Relaxed structures from a DFT study of interstitial H next to interstitial H in SiC (P63mc)

They can include metastable forms and reference structures, such as a clean host or a free molecule. Learned potentials proposed many of the starting structures, and made any amorphous part.

A periodic cell (C80H2Si80, charge +2), relaxed in HSE06:
162
Lattice="-6.1457 10.6446 0 7.6821 -2.6612 -10.0564 -12.2914 -5.3223 0" pbc="T T T"
Si -3.077 0.001 -10.051
Si 0.004 0.003 -10.052
Si -0.002 5.322 -10.052
Si -4.615 2.658 -10.042
Si -1.538 2.662 -10.044
Si 1.539 2.661 -10.049
Si -3.073 5.33 -10.041
C -6.182 -5.313 -8.204
C -7.687 -2.659 -8.177
C 1.538 -2.656 -8.175
C 4.605 -2.66 -8.172
C -4.636 -2.635 -8.205
C -1.514 -2.632 -8.203
C -9.222 -0.002 -8.176
C -6.154 0.004 -8.175
C -3.077 0.003 -8.167
C 0.005 0.008 -8.17
C 3.064 0.004 -8.175
C -10.769 2.627 -8.202
C -7.685 2.654 -8.163
C -4.614 2.66 -8.16
C -1.537 2.661 -8.164
C 1.538 2.662 -8.167
C -6.136 5.329 -8.165
C -3.071 5.329 -8.162
C -0.004 5.317 -8.169
C -3.09 -5.312 -8.037
Si -4.739 -6.281 -7.622
Si -6.159 -3.542 -7.554
Si 0.009 -3.528 -7.55
Si -3.075 -3.402 -7.622
Si -7.625 4.405 -7.635
Si -7.687 -0.889 -7.544
Si -4.619 -0.868 -7.544
Si -1.529 -0.861 -7.543
Si 1.534 -0.881 -7.541
Si 4.583 -0.888 -7.545
Si -9.232 1.757 -7.549
Si -6.135 1.761 -7.539
Si -3.07 1.775 -7.536
Si 0.003 1.779 -7.537
Si 3.069 1.775 -7.54
Si -4.588 4.43 -7.539
Si -1.536 4.432 -7.537
Si 1.533 4.432 -7.54
Si -3.074 7.101 -7.538
Si -0.02 7.078 -7.542
Si -9.29 5.361 -5.955
C -7.682 -6.205 -5.651
C -6.144 -3.55 -5.66
C -3.068 -3.494 -5.731
C -7.682 -0.89 -5.652
C -4.607 -0.895 -5.652
C -1.533 -0.889 -5.652
C 1.538 -0.883 -5.651
C -12.29 1.773 -5.651
C -9.224 1.764 -5.66
C -6.135 1.76 -5.653
C -10.803 4.403 -5.73
C -4.592 4.43 -5.654
C -6.139 7.105 -5.662
C -3.07 7.1 -5.65
C -9.218 -3.548 -5.649
C -10.757 -0.89 -5.649
C -3.071 1.771 -5.647
C 0 1.774 -5.647
C -7.651 4.416 -5.62
C -1.532 4.434 -5.649
Si -9.22 -5.318 -5.025
Si -6.158 -5.311 -5.028
Si -7.687 -2.662 -5.027
Si -4.623 -2.661 -5.027
Si -1.521 -2.655 -5.031
Si -9.222 -0.019 -5.026
Si -6.141 -0.017 -5.025
Si -3.07 -0.002 -5.027
Si 0.005 0.004 -5.026
Si -10.754 2.645 -5.03
Si -7.676 2.569 -5.023
Si -13.826 2.665 -5.027
Si -4.599 2.654 -5.022
Si -1.533 2.661 -5.025
Si 1.536 2.659 -5.027
Si -3.055 5.327 -5.028
Si 0.001 5.318 -5.026
Si -6.058 5.363 -5.023
Si -4.595 7.997 -5.028
H -8.083 4.686 -4.627
H -9.451 5.45 -4.017
C -10.757 2.666 -3.152
C -7.685 2.661 -3.152
C -6.147 5.324 -3.152
C -7.687 7.98 -3.153
C -9.22 -5.321 -3.137
C -10.755 -2.662 -3.137
C -7.682 -2.662 -3.138
C -4.605 -2.672 -3.143
C -12.293 -0.002 -3.14
C -9.218 -0.003 -3.14
C -6.142 -0.003 -3.145
C -3.074 -0.004 -3.145
C 0.001 0.001 -3.139
C -13.828 2.665 -3.144
C -4.61 2.66 -3.145
C -1.536 2.661 -3.139
C -12.282 5.323 -3.143
C -3.073 5.323 -3.148
C -4.609 7.983 -3.146
C -9.229 5.326 -2.961
Si -10.756 -4.432 -2.512
Si -7.683 -4.438 -2.515
Si -12.29 -1.776 -2.515
Si -9.222 -1.779 -2.512
Si -6.144 -1.775 -2.514
Si -3.074 -1.773 -2.511
Si -13.831 0.89 -2.52
Si -10.758 0.886 -2.521
Si -7.676 0.88 -2.516
Si -4.606 0.885 -2.514
Si -1.539 0.885 -2.519
Si -15.365 3.549 -2.515
Si -12.294 3.548 -2.512
Si -9.228 3.518 -2.479
Si -6.14 3.545 -2.514
Si -3.074 3.55 -2.52
Si -7.662 6.231 -2.48
Si -4.602 6.212 -2.512
Si -6.144 8.87 -2.522
Si -10.786 6.226 -2.442
C -10.759 -4.429 -0.6
C -12.294 -1.773 -0.606
C -9.224 -1.775 -0.601
C -6.145 -1.771 -0.62
C -13.838 0.893 -0.634
C -10.757 0.893 -0.631
C -7.675 0.893 -0.632
C -4.608 0.889 -0.625
C -1.541 0.886 -0.629
C -15.369 3.549 -0.621
C -9.219 3.541 -0.604
C -12.292 3.551 -0.62
C -6.149 3.552 -0.627
C -3.082 3.554 -0.634
C -13.829 6.208 -0.619
C -10.771 6.218 -0.578
C -7.677 6.211 -0.605
C -4.612 6.209 -0.626
C -9.22 8.868 -0.621
C -6.149 8.862 -0.635
Si -10.764 -2.656 -0.011
Si -7.674 -2.662 -0.015
Si -12.305 0.017 -0.028
Si -9.211 0.019 -0.027
Si -6.142 0.006 -0.005
Si -3.077 -0.001 -0.004
Si -0.014 -0.016 -0.027
Si -13.831 2.663 -0.006
Si -4.614 2.663 -0.006
Si -1.559 2.662 -0.028
Si -15.363 5.317 -0.014
Si -3.078 5.324 -0.007
Si -4.614 7.98 -0.006

A periodic cell (C80H2Si80), relaxed in HSE06:
162
Lattice="-6.1457 10.6446 0 7.6821 -2.6612 -10.0564 -12.2914 -5.3223 0" pbc="T T T"
C -6.168 -5.334 -8.185
C -3.053 -5.332 -8.184
C -7.7 -2.651 -8.178
C 1.54 -2.659 -8.171
C 4.608 -2.666 -8.171
C -4.611 -2.635 -8.185
C -1.519 -2.65 -8.177
C -9.221 0 -8.172
C -6.15 0.004 -8.171
C -3.071 0.006 -8.17
C 0 0.005 -8.171
C 3.067 0.002 -8.172
C -10.756 2.643 -8.178
C -7.682 2.659 -8.171
C -4.61 2.662 -8.17
C -1.538 2.663 -8.171
C 1.532 2.663 -8.172
C -6.14 5.324 -8.17
C -3.072 5.321 -8.171
C -0.002 5.32 -8.171
Si -4.611 -6.243 -7.55
Si -6.177 -3.53 -7.551
Si -3.044 -3.529 -7.55
Si 0.006 -3.546 -7.541
Si -7.687 -0.883 -7.542
Si -4.611 -0.877 -7.546
Si -1.534 -0.88 -7.541
Si 1.534 -0.885 -7.542
Si 4.599 -0.891 -7.547
Si -9.218 1.77 -7.542
Si -6.147 1.775 -7.542
Si -3.073 1.777 -7.542
Si -0.003 1.777 -7.542
Si 3.064 1.776 -7.542
Si -7.675 4.432 -7.546
Si -4.608 4.436 -7.542
Si -1.538 4.435 -7.542
Si 1.534 4.436 -7.542
Si -3.073 7.095 -7.542
Si -0.003 7.091 -7.542
H -4.609 -4.439 -7.176
H -4.613 -4.427 -6.429
C -7.693 -6.214 -5.653
C -10.757 -0.886 -5.65
C -4.611 -0.876 -5.653
C -1.536 -0.882 -5.65
C 1.533 -0.886 -5.651
C -6.147 1.776 -5.651
C -3.074 1.777 -5.651
C -0.003 1.777 -5.651
C -7.675 4.432 -5.653
C -4.609 4.436 -5.651
C -1.538 4.436 -5.651
C -3.074 7.096 -5.651
C -9.225 -3.546 -5.65
C -6.168 -3.535 -5.638
C -3.053 -3.534 -5.638
C -7.686 -0.884 -5.649
C -12.294 1.771 -5.65
C -9.219 1.773 -5.65
C -10.757 4.41 -5.638
C -6.143 7.098 -5.65
Si -6.165 -5.332 -5.018
Si -7.696 -2.653 -5.017
Si -1.524 -2.653 -5.018
Si -4.61 -2.639 -5.018
Si -9.22 0.001 -5.028
Si -6.148 0.004 -5.029
Si -3.072 0.005 -5.029
Si -0.001 0.003 -5.029
Si 3.068 0.001 -5.029
Si -10.756 2.648 -5.017
Si -7.682 2.66 -5.029
Si -4.61 2.662 -5.029
Si -1.538 2.663 -5.028
Si 1.533 2.663 -5.028
Si -9.202 5.313 -5.018
Si -6.143 5.323 -5.029
Si -3.073 5.322 -5.03
Si -0.002 5.321 -5.028
Si -4.607 7.985 -5.029
Si -1.539 7.981 -5.029
C -9.219 -5.322 -3.143
C -10.757 -2.661 -3.142
C -7.687 -2.659 -3.135
C -4.61 -2.659 -3.137
C -12.292 -0.001 -3.142
C -9.219 0 -3.143
C -6.146 0 -3.143
C -3.073 0 -3.143
C 0 0 -3.144
C -13.829 2.661 -3.143
C -10.756 2.656 -3.135
C -7.683 2.661 -3.143
C -4.611 2.661 -3.144
C -1.538 2.661 -3.143
C -12.295 5.321 -3.137
C -9.217 5.321 -3.138
C -6.146 5.323 -3.144
C -3.074 5.322 -3.145
C -7.678 7.986 -3.136
C -4.608 7.984 -3.144
Si -10.755 -4.436 -2.514
Si -7.685 -4.434 -2.51
Si -12.293 -1.775 -2.511
Si -9.221 -1.772 -2.51
Si -6.148 -1.772 -2.51
Si -3.071 -1.773 -2.51
Si -13.829 0.886 -2.515
Si -10.755 0.884 -2.51
Si -7.682 0.888 -2.514
Si -4.609 0.887 -2.514
Si -1.536 0.886 -2.515
Si -15.364 3.548 -2.514
Si -12.292 3.545 -2.51
Si -9.218 3.545 -2.51
Si -6.146 3.548 -2.514
Si -3.074 3.549 -2.516
Si -10.755 6.209 -2.513
Si -7.68 6.21 -2.511
Si -4.61 6.21 -2.516
Si -6.143 8.871 -2.512
C -10.755 -4.438 -0.625
C -12.292 -1.774 -0.62
C -9.217 -1.772 -0.622
C -6.145 -1.773 -0.62
C -13.831 0.888 -0.626
C -10.752 0.887 -0.623
C -7.679 0.889 -0.624
C -4.608 0.888 -0.622
C -1.536 0.884 -0.626
C -15.364 3.548 -0.623
C -12.292 3.547 -0.62
C -9.218 3.548 -0.621
C -6.146 3.549 -0.623
C -3.076 3.55 -0.626
C -13.828 6.21 -0.62
C -10.755 6.209 -0.623
C -7.682 6.209 -0.621
C -4.612 6.211 -0.626
C -9.218 8.87 -0.621
C -6.145 8.869 -0.623
Si -10.752 -2.663 -0.004
Si -7.682 -2.66 0.001
Si -12.292 0.005 -0.004
Si -9.215 0.003 -0.004
Si -6.144 0.001 0
Si -3.072 -0.001 0
Si 0 -0.004 -0.005
Si -13.83 2.661 0
Si -10.754 2.661 0.001
Si -7.682 2.662 0
Si -4.611 2.663 -0.001
Si -1.542 2.659 -0.005
Si -15.365 5.321 0
Si -12.292 5.322 0.001
Si -9.219 5.322 0
Si -6.147 5.323 -0.001
Si -3.077 5.325 -0.006
Si -10.755 7.983 0
Si -7.682 7.983 0
Si -4.61 7.983 -0.001

A periodic cell (C80H2Si80, charge -2), relaxed in HSE06:
162
Lattice="-6.1457 10.6446 0 7.6821 -2.6612 -10.0564 -12.2914 -5.3223 0" pbc="T T T"
Si -3.076 -5.326 -10.051
Si 0.001 -5.32 -10.052
Si -4.608 -2.661 -10.053
Si -1.533 -2.661 -10.052
Si -3.069 0.005 -10.052
Si 3.071 -0.003 -10.055
Si -4.607 2.662 -10.052
Si 1.536 2.659 -10.051
Si 1.542 -2.664 -10.041
Si -10.766 2.657 -10.031
Si -1.535 2.671 -10.04
Si 4.607 2.657 -10.049
C -6.137 -5.31 -8.182
C -3.079 -5.322 -8.167
C -7.683 -2.665 -8.164
C -4.604 -2.657 -8.168
C -1.532 -2.661 -8.168
C 1.557 -2.672 -8.165
C 4.604 -2.606 -8.218
C -9.208 0 -8.173
C -6.146 -0.003 -8.173
C -3.07 0.007 -8.168
C -0.004 0.006 -8.18
C 3.068 0.005 -8.176
C -10.785 2.647 -8.153
C -7.689 2.66 -8.171
C -4.616 2.653 -8.168
C -1.537 2.693 -8.16
C 1.541 2.652 -8.168
C -6.157 5.325 -8.168
C -3.124 5.29 -8.226
C 0.052 5.293 -8.216
Si 4.614 -0.874 -7.559
Si -4.62 4.431 -7.553
Si 1.546 4.429 -7.552
Si -4.619 -6.226 -7.542
Si -6.143 -3.547 -7.542
Si -3.069 -3.548 -7.54
Si 0.021 -3.542 -7.531
Si -7.683 -0.888 -7.543
Si -4.607 -0.881 -7.545
Si -1.533 -0.884 -7.544
Si 1.532 -0.896 -7.549
Si -9.24 1.776 -7.544
Si -6.153 1.771 -7.546
Si -3.061 1.791 -7.543
Si -0.013 1.787 -7.545
Si 3.068 1.764 -7.527
Si -7.687 4.435 -7.544
Si -1.536 4.551 -7.515
Si -2.988 7.038 -7.525
Si -0.104 7.04 -7.503
H -1.532 6.2 -6.934
C -7.648 -6.188 -5.685
C -6.143 -3.542 -5.65
C -10.757 -0.89 -5.654
C -7.686 -0.891 -5.651
C -4.613 -0.885 -5.652
C -1.545 -0.885 -5.652
C 1.497 -0.868 -5.679
C -6.15 1.771 -5.653
C -0.006 1.777 -5.65
C -7.681 4.436 -5.651
C -4.616 4.428 -5.656
C -3.095 7.064 -5.655
C -9.223 -3.57 -5.641
C -3.072 -3.545 -5.65
C -12.295 1.791 -5.613
C -9.22 1.775 -5.648
C -3.076 1.773 -5.649
C -10.749 4.439 -5.649
C -1.538 4.413 -5.622
C -6.137 7.105 -5.643
Si -6.144 -5.322 -5.037
Si -7.694 -2.673 -5.032
Si -4.61 -2.659 -5.031
Si -1.525 -2.662 -5.031
Si 3.071 -0.077 -4.997
Si -12.298 0.011 -5.023
Si -9.225 -0.001 -5.033
Si -6.152 -0.002 -5.034
Si -3.076 0.001 -5.031
Si -0.004 0.005 -5.038
Si -10.763 2.663 -5.023
Si -7.686 2.661 -5.032
Si -4.612 2.662 -5.034
Si -1.536 2.657 -5.023
Si 1.541 2.653 -5.033
Si -9.217 5.322 -5.034
Si -6.14 5.333 -5.034
Si -3.074 5.317 -5.028
Si -4.562 8.018 -4.996
Si -1.595 8.015 -4.995
H -3.072 8.881 -4.37
C -6.147 0.003 -3.15
C -9.221 -5.27 -3.104
C -10.76 -2.657 -3.141
C -7.681 -2.655 -3.145
C -4.613 -2.661 -3.146
C -12.287 -0.006 -3.133
C -9.219 -0.001 -3.142
C -3.075 0 -3.145
C 0 0 -3.147
C -13.787 2.639 -3.102
C -10.741 2.665 -3.133
C -7.681 2.659 -3.143
C -4.61 2.661 -3.147
C -1.538 2.656 -3.135
C -12.295 5.321 -3.144
C -9.217 5.322 -3.149
C -6.149 5.314 -3.145
C -3.076 5.321 -3.134
C -7.691 7.985 -3.144
C -4.655 7.961 -3.104
Si -15.366 3.55 -2.599
Si -10.758 -4.427 -2.502
Si -7.683 -4.426 -2.504
Si -12.29 -1.774 -2.513
Si -9.221 -1.776 -2.514
Si -6.149 -1.77 -2.519
Si -3.076 -1.776 -2.514
Si -13.821 0.882 -2.504
Si -10.755 0.889 -2.511
Si -7.682 0.886 -2.513
Si -4.612 0.888 -2.518
Si -1.532 0.884 -2.513
Si -12.282 3.543 -2.503
Si -6.146 3.546 -2.516
Si -3.072 3.548 -2.512
Si -9.214 3.551 -2.511
Si -10.756 6.204 -2.52
Si -7.681 6.208 -2.518
Si -4.618 6.206 -2.503
Si -6.153 8.87 -2.505
C -10.765 -4.435 -0.61
C -12.288 -1.772 -0.622
C -9.221 -1.775 -0.621
C -6.151 -1.77 -0.635
C -13.829 0.88 -0.611
C -10.752 0.89 -0.618
C -7.68 0.886 -0.623
C -4.615 0.889 -0.636
C -1.533 0.888 -0.63
C -15.363 3.549 -0.644
C -6.145 3.547 -0.626
C -3.073 3.545 -0.621
C -12.286 3.55 -0.613
C -9.216 3.555 -0.62
C -13.823 6.212 -0.613
C -10.754 6.202 -0.636
C -7.68 6.204 -0.633
C -4.609 6.204 -0.612
C -9.219 8.87 -0.627
C -6.145 8.877 -0.623
Si -3.074 0.01 -0.009
Si -16.893 2.668 -0.009
Si -13.838 2.666 -0.01
Si -7.684 2.664 0
Si -1.533 2.66 -0.003
Si -15.368 5.312 -0.008
Si -10.766 7.976 -0.016
Si -7.671 7.978 -0.008

A periodic cell (C80H2Si80, charge +2), relaxed in DD-r2SCAN (15.1% exact exchange):
162
Lattice="-6.1389 10.6329 0 7.6736 -2.6582 -10.0476 -12.2778 -5.3164 0" pbc="T T T"
Si -3.073 0.001 -10.04
Si 0.004 0.002 -10.04
Si -4.609 2.654 -10.031
Si -1.536 2.658 -10.032
Si 1.537 2.657 -10.038
Si -3.07 5.323 -10.03
Si -0.002 5.316 -10.04
C -6.174 -5.308 -8.194
C -7.678 -2.657 -8.167
C 1.536 -2.654 -8.166
C 4.6 -2.658 -8.163
C -4.629 -2.633 -8.195
C -1.512 -2.63 -8.193
C -9.211 -0.003 -8.166
C -6.147 0.003 -8.166
C -3.073 0.002 -8.158
C 0.005 0.007 -8.16
C 3.061 0.003 -8.166
C -10.756 2.625 -8.192
C -7.676 2.651 -8.154
C -4.608 2.656 -8.151
C -1.535 2.657 -8.154
C 1.537 2.659 -8.158
C -6.13 5.322 -8.156
C -3.068 5.322 -8.153
C -0.003 5.311 -8.16
C -3.086 -5.307 -8.027
Si -4.733 -6.275 -7.611
Si -3.071 -3.399 -7.611
Si -7.616 4.399 -7.625
Si -6.152 -3.538 -7.545
Si 0.01 -3.525 -7.541
Si -7.678 -0.889 -7.535
Si -4.614 -0.868 -7.535
Si -1.526 -0.861 -7.533
Si 1.533 -0.881 -7.532
Si 4.578 -0.888 -7.536
Si -9.221 1.755 -7.54
Si -6.128 1.759 -7.53
Si -3.066 1.773 -7.527
Si 0.003 1.776 -7.528
Si 3.066 1.773 -7.531
Si -4.583 4.424 -7.53
Si -1.534 4.427 -7.528
Si 1.531 4.426 -7.531
Si -3.07 7.092 -7.529
Si -0.02 7.07 -7.533
Si -9.281 5.356 -5.952
C -6.137 -3.546 -5.653
C -3.064 -3.492 -5.723
C -9.213 1.762 -5.652
C -10.79 4.398 -5.722
C -6.132 7.095 -5.654
C -7.673 -6.199 -5.644
C -9.208 -3.544 -5.642
C -10.745 -0.89 -5.642
C -7.673 -0.889 -5.645
C -4.602 -0.895 -5.645
C -1.531 -0.889 -5.644
C 1.537 -0.883 -5.643
C -12.276 1.771 -5.644
C -6.128 1.758 -5.645
C -3.067 1.769 -5.64
C 0.001 1.771 -5.64
C -7.641 4.41 -5.616
C -4.587 4.425 -5.646
C -1.53 4.428 -5.642
C -3.066 7.091 -5.643
Si -9.209 -5.313 -5.019
Si -6.15 -5.306 -5.021
Si -7.678 -2.659 -5.021
Si -4.618 -2.659 -5.02
Si -1.519 -2.653 -5.024
Si -9.212 -0.02 -5.02
Si -6.134 -0.017 -5.019
Si -3.066 -0.003 -5.02
Si 0.005 0.003 -5.019
Si -10.741 2.642 -5.023
Si -7.667 2.565 -5.015
Si -13.81 2.661 -5.02
Si -4.594 2.651 -5.015
Si -1.531 2.657 -5.018
Si 1.534 2.655 -5.021
Si -3.051 5.321 -5.02
Si 0.001 5.312 -5.019
Si -6.051 5.356 -5.016
Si -4.589 7.987 -5.021
H -8.079 4.683 -4.633
H -9.432 5.437 -4.008
C -9.209 -5.315 -3.132
C -10.743 -2.659 -3.133
C -7.673 -2.66 -3.133
C -4.599 -2.67 -3.138
C -12.279 -0.002 -3.135
C -9.207 -0.003 -3.135
C -6.135 -0.004 -3.14
C -3.07 -0.004 -3.14
C 0.002 0 -3.134
C -13.812 2.661 -3.139
C -10.744 2.662 -3.147
C -7.676 2.657 -3.147
C -4.605 2.656 -3.14
C -1.534 2.658 -3.134
C -12.268 5.316 -3.138
C -6.14 5.318 -3.147
C -3.069 5.317 -3.143
C -7.678 7.971 -3.148
C -4.603 7.974 -3.141
C -9.218 5.32 -2.955
Si -10.743 -4.428 -2.509
Si -7.674 -4.433 -2.511
Si -12.277 -1.775 -2.511
Si -9.211 -1.777 -2.509
Si -6.137 -1.773 -2.51
Si -3.07 -1.772 -2.507
Si -13.815 0.888 -2.515
Si -10.746 0.884 -2.516
Si -7.668 0.878 -2.511
Si -4.6 0.884 -2.51
Si -1.537 0.884 -2.514
Si -15.347 3.544 -2.511
Si -12.28 3.544 -2.507
Si -9.218 3.514 -2.474
Si -6.133 3.541 -2.509
Si -3.07 3.546 -2.515
Si -7.653 6.223 -2.475
Si -4.596 6.205 -2.508
Si -6.137 8.86 -2.517
Si -10.773 6.218 -2.44
C -10.746 -4.425 -0.598
C -12.28 -1.772 -0.604
C -9.214 -1.773 -0.599
C -6.138 -1.77 -0.617
C -13.821 0.891 -0.63
C -10.744 0.891 -0.628
C -7.666 0.891 -0.629
C -4.603 0.887 -0.622
C -1.539 0.884 -0.626
C -15.351 3.545 -0.619
C -12.278 3.546 -0.618
C -9.208 3.536 -0.601
C -6.141 3.547 -0.624
C -3.078 3.549 -0.631
C -13.813 6.201 -0.617
C -10.758 6.21 -0.577
C -7.668 6.204 -0.602
C -4.607 6.202 -0.623
C -9.209 8.857 -0.618
C -6.142 8.852 -0.631
Si -10.752 -2.654 -0.013
Si -7.666 -2.659 -0.012
Si -12.29 0.017 -0.025
Si -9.2 0.018 -0.024
Si -6.135 0.005 -0.002
Si -3.073 -0.002 -0.002
Si -0.013 -0.016 -0.024
Si -13.815 2.659 -0.004
Si -4.608 2.659 -0.003
Si -1.557 2.658 -0.025
Si -15.346 5.311 -0.012
Si -3.074 5.317 -0.005
Si -4.609 7.97 -0.004

A periodic cell (C80H2Si80), relaxed in DD-r2SCAN (15.1% exact exchange):
162
Lattice="-6.1389 10.6329 0 7.6736 -2.6582 -10.0476 -12.2778 -5.3164 0" pbc="T T T"
Si 0 -5.316 -10.046
Si -3.069 -0.001 -10.046
Si -4.605 2.657 -10.046
C -6.162 -5.329 -8.179
C -3.049 -5.328 -8.178
C 1.538 -2.657 -8.164
C 4.602 -2.663 -8.164
C -7.691 -2.649 -8.171
C -4.606 -2.631 -8.179
C -1.518 -2.648 -8.169
C -9.211 -0.001 -8.164
C -6.143 0.004 -8.163
C -3.067 0.005 -8.163
C 0 0.004 -8.164
C 3.063 0.002 -8.164
C -10.744 2.64 -8.171
C -7.673 2.655 -8.163
C -4.605 2.658 -8.163
C -1.536 2.659 -8.164
C 1.53 2.66 -8.164
C -6.133 5.318 -8.163
C -3.069 5.315 -8.163
C -0.002 5.313 -8.164
Si -4.606 -6.236 -7.543
Si -6.169 -3.527 -7.544
Si -3.042 -3.526 -7.543
Si 0.006 -3.543 -7.534
Si -7.679 -0.883 -7.535
Si -4.606 -0.876 -7.539
Si -1.532 -0.88 -7.534
Si 1.532 -0.885 -7.535
Si 4.594 -0.891 -7.54
Si -9.208 1.768 -7.535
Si -6.141 1.772 -7.535
Si -3.07 1.775 -7.534
Si -0.002 1.774 -7.535
Si 3.061 1.774 -7.535
Si -7.666 4.427 -7.539
Si -4.603 4.43 -7.535
Si -1.536 4.429 -7.535
Si 1.533 4.43 -7.535
Si -3.069 7.086 -7.535
Si -0.003 7.083 -7.535
H -4.603 -4.436 -7.173
H -4.608 -4.421 -6.434
C -7.684 -6.207 -5.648
C -9.214 -3.543 -5.645
C -6.161 -3.532 -5.633
C -3.049 -3.531 -5.632
C -10.745 -0.886 -5.645
C -7.677 -0.884 -5.644
C -4.606 -0.876 -5.647
C -1.534 -0.882 -5.645
C 1.531 -0.885 -5.646
C -12.28 1.769 -5.644
C -9.209 1.77 -5.645
C -6.14 1.773 -5.645
C -3.07 1.775 -5.645
C -0.003 1.774 -5.645
C -10.745 4.405 -5.633
C -7.667 4.427 -5.648
C -4.604 4.43 -5.646
C -1.536 4.43 -5.645
C -6.136 7.09 -5.644
C -3.071 7.087 -5.646
Si -6.158 -5.327 -5.012
Si -7.687 -2.651 -5.013
Si -1.523 -2.65 -5.013
Si -4.605 -2.636 -5.012
Si -9.21 0 -5.023
Si -6.141 0.003 -5.024
Si -3.069 0.004 -5.024
Si 0 0.003 -5.024
Si 3.065 0 -5.024
Si -10.744 2.645 -5.013
Si -7.673 2.656 -5.024
Si -4.605 2.659 -5.024
Si -1.536 2.659 -5.023
Si 1.531 2.66 -5.023
Si -9.192 5.306 -5.012
Si -6.136 5.317 -5.024
Si -3.07 5.316 -5.025
Si -0.002 5.314 -5.023
Si -4.602 7.976 -5.024
Si -1.537 7.972 -5.024
C -9.209 -5.317 -3.14
C -10.744 -2.658 -3.139
C -7.678 -2.657 -3.133
C -4.605 -2.656 -3.134
C -12.279 -0.001 -3.139
C -9.209 0 -3.14
C -6.139 0 -3.14
C -3.07 0 -3.14
C 0 0 -3.141
C -13.813 2.657 -3.14
C -10.744 2.653 -3.132
C -7.674 2.658 -3.14
C -4.606 2.658 -3.141
C -1.536 2.658 -3.14
C -12.281 5.314 -3.134
C -9.207 5.315 -3.134
C -6.139 5.316 -3.141
C -3.071 5.316 -3.142
C -7.67 7.977 -3.133
C -4.603 7.975 -3.141
Si -10.743 -4.431 -2.512
Si -7.677 -4.43 -2.507
Si -12.279 -1.773 -2.509
Si -9.21 -1.771 -2.508
Si -6.141 -1.771 -2.507
Si -3.067 -1.771 -2.508
Si -13.814 0.885 -2.512
Si -10.743 0.883 -2.508
Si -7.673 0.886 -2.511
Si -4.604 0.886 -2.511
Si -1.534 0.885 -2.512
Si -15.347 3.544 -2.511
Si -12.278 3.54 -2.507
Si -9.208 3.541 -2.507
Si -6.139 3.544 -2.512
Si -3.071 3.544 -2.513
Si -10.743 6.202 -2.51
Si -7.671 6.203 -2.508
Si -4.604 6.203 -2.513
Si -6.136 8.861 -2.509
C -10.743 -4.433 -0.625
C -12.278 -1.773 -0.619
C -9.206 -1.771 -0.622
C -6.138 -1.772 -0.619
C -13.815 0.887 -0.625
C -10.74 0.886 -0.622
C -7.67 0.887 -0.623
C -4.603 0.886 -0.621
C -1.534 0.882 -0.625
C -15.347 3.544 -0.622
C -12.278 3.543 -0.619
C -9.208 3.544 -0.62
C -6.139 3.545 -0.622
C -3.072 3.546 -0.626
C -13.813 6.202 -0.619
C -10.743 6.202 -0.622
C -7.674 6.202 -0.62
C -4.607 6.203 -0.625
C -9.208 8.86 -0.62
C -6.138 8.859 -0.622
Si -10.739 -2.661 -0.004
Si -12.279 0.005 -0.004
Si -9.204 0.002 -0.003
Si -6.137 0.001 0.001
Si -3.069 -0.001 0
Si 0 -0.004 -0.005
Si -13.815 2.658 0.001
Si -7.673 2.659 0
Si -4.605 2.659 -0.001
Si -1.54 2.655 -0.005
Si -15.348 5.315 0.001
Si -9.209 5.316 0.001
Si -6.14 5.317 0
Si -3.074 5.318 -0.006
Si -10.743 7.974 0.001
Si -7.673 7.974 0.001
Si -4.605 7.974 0
